Relaxed surfaces of Ti2FeCoSb2 (R3m)

Miller indices refer to the conventional cell with roughly a = 4.2 Å, c = 20.4 Å. A slab's termination, or an adsorbate's site, needn't be the most stable one. Unless it was free, the lattice is the bulk crystal's, which may come from another functional.

A (11-20) slab (5 Co, 5 Fe, 10 Sb and 10 Ti atoms, net moment 4.1 μB), relaxed in RPBE:
30
Lattice="7.3461 0 0 -2.417 6.8865 0 0 0 23.1274" pbc="T T F"
Sb -0.003 5.087 7.228
Fe 2.506 0.815 7.31
Sb 4.967 1.737 7.254
Ti 2.422 3.492 7.571
Co 4.882 4.332 7.558
Ti 4.892 6.855 7.567
Ti 3.614 0.02 9.442
Co 6.158 0.84 9.442
Ti 6.088 3.485 9.442
Fe 1.261 4.279 9.406
Sb 1.212 1.727 9.488
Sb 3.627 5.191 9.568
Ti 0.042 0.006 11.564
Fe 2.45 0.839 11.564
Sb 4.894 1.718 11.564
Ti 2.444 3.393 11.564
Co 4.927 4.308 11.564
Sb 0.025 5.147 11.564
Sb 1.212 1.727 13.64
Sb 3.627 5.191 13.56
Ti 3.614 0.02 13.685
Co 6.158 0.84 13.685
Ti 6.088 3.485 13.685
Fe 1.261 4.279 13.721
Ti 2.422 3.492 15.557
Co 4.882 4.332 15.57
Ti 4.892 6.855 15.561
Fe 2.506 0.815 15.817
Sb 4.967 1.737 15.873
Sb -0.003 5.087 15.899

A (11-20) slab with O added as an adsorbate (5 Co, 5 Fe, 1 O, 10 Sb and 10 Ti atoms, net moment 4.1 μB), relaxed in RPBE with the first 18 atoms held:
31
Lattice="-2.417 6.8865 0 -7.3461 0 0 0 0 23.1274" pbc="T T F"
Sb -2.379 1.737 6.004
Sb -7.349 5.087 5.978
Fe -4.84 0.815 6.06
Ti -4.925 3.492 6.321
Co -2.464 4.332 6.308
Ti -2.454 6.855 6.317
Ti -3.732 0.02 8.192
Co -1.188 0.84 8.192
Sb -6.134 1.727 8.238
Ti -1.258 3.485 8.192
Fe -6.085 4.279 8.156
Sb -3.719 5.191 8.318
Ti -7.304 0.006 10.314
Fe -4.897 0.839 10.314
Sb -2.452 1.718 10.314
Ti -4.902 3.393 10.314
Co -2.419 4.308 10.314
Sb -7.321 5.147 10.314
Sb -6.126 1.729 12.271
Sb -3.717 5.186 12.428
Ti -6.099 6.871 12.407
Co -1.188 0.884 12.472
Ti -1.266 3.489 12.474
Fe -6.134 4.263 12.505
Co -2.459 4.325 14.401
Ti -7.363 0.352 14.471
Ti -5.238 3.355 14.468
Sb -7.457 5.226 14.545
Fe -4.885 0.865 14.567
Sb -2.53 1.799 14.557
O -6.344 1.856 15.302

A (11-20) slab with O added as an adsorbate (5 Co, 5 Fe, 1 O, 10 Sb and 10 Ti atoms, net moment 5.1 μB), relaxed in RPBE with the first 18 atoms held:
31
Lattice="-2.417 6.8865 0 -7.3461 0 0 0 0 23.1274" pbc="T T F"
Sb -2.379 1.737 6.004
Sb -7.349 5.087 5.978
Fe -4.84 0.815 6.06
Ti -4.925 3.492 6.321
Co -2.464 4.332 6.308
Ti -2.454 6.855 6.317
Ti -3.732 0.02 8.192
Co -1.188 0.84 8.192
Sb -6.134 1.727 8.238
Ti -1.258 3.485 8.192
Fe -6.085 4.279 8.156
Sb -3.719 5.191 8.318
Ti -7.304 0.006 10.314
Fe -4.897 0.839 10.314
Sb -2.452 1.718 10.314
Ti -4.902 3.393 10.314
Co -2.419 4.308 10.314
Sb -7.321 5.147 10.314
Sb -3.693 5.167 12.231
Ti -1.212 3.442 12.411
Ti -6.128 6.883 12.439
Co -1.237 0.819 12.466
Sb -6.145 1.742 12.476
Fe -6.084 4.338 12.493
Co -2.47 4.324 14.329
Sb -2.554 1.807 14.535
Ti -4.901 3.843 14.51
Sb -7.471 5.22 14.527
Ti -2.808 6.749 14.498
Fe -4.991 0.916 14.691
O -3.862 5.314 15.281

A (11-20) slab with O added as an adsorbate (5 Co, 5 Fe, 1 O, 10 Sb and 10 Ti atoms, net moment 3.6 μB), relaxed in RPBE with the first 18 atoms held:
31
Lattice="-2.417 6.8865 0 -7.3461 0 0 0 0 23.1274" pbc="T T F"
Sb -2.379 1.737 6.004
Sb -7.349 5.087 5.978
Fe -4.84 0.815 6.06
Ti -4.925 3.492 6.321
Co -2.464 4.332 6.308
Ti -2.454 6.855 6.317
Ti -3.732 0.02 8.192
Co -1.188 0.84 8.192
Sb -6.134 1.727 8.238
Ti -1.258 3.485 8.192
Fe -6.085 4.279 8.156
Sb -3.719 5.191 8.318
Ti -7.304 0.006 10.314
Fe -4.897 0.839 10.314
Sb -2.452 1.718 10.314
Ti -4.902 3.393 10.314
Co -2.419 4.308 10.314
Sb -7.321 5.147 10.314
Sb -3.689 5.21 12.33
Sb -6.138 1.714 12.372
Ti -1.256 3.465 12.432
Ti -6.115 6.874 12.408
Co -1.225 0.889 12.45
Fe -6.079 4.275 12.472
Ti -4.921 3.585 14.339
Co -2.478 4.305 14.366
Ti -0.115 0.023 14.511
Sb -7.379 5.129 14.54
Sb -2.551 1.745 14.555
Fe -5.018 0.906 14.685
O -6.552 1.02 15.706
